Relaxed crystal structures

Ac3InSe6 (Cmc21), relaxed in r2SCAN+rVV10:
{"group": "Cmc2_1", "cell": {"a": 12.001, "b": 14.939, "c": 7.289}, "sites": [["In", "4a", 0, 0.197, 0], ["Ac", "4a", 0, 0.3979, 0.3821], ["Ac", "8b", 0.1857, 0.1004, 0.4589], ["Se", "4a", 0, 0.0358, 0.1479], ["Se", "4a", 0, 0.2193, 0.6503], ["Se", "8b", 0.1606, 0.4747, 0.6704], ["Se", "8b", 0.1679, 0.2639, 0.1783]]}

Y3InS6 (Cmc21), relaxed in r2SCAN+rVV10:
{"group": "Cmc2_1", "cell": {"a": 10.681, "b": 13.31, "c": 6.57}, "sites": [["Y", "4a", 0, 0.0958, 0], ["Y", "8b", 0.1861, 0.4013, 0.0883], ["In", "4a", 0, 0.2982, 0.614], ["S", "4a", 0, 0.2796, 0.2473], ["S", "4a", 0, 0.4664, 0.7842], ["S", "8b", 0.1627, 0.0321, 0.2923], ["S", "8b", 0.1726, 0.2281, 0.8189]]}
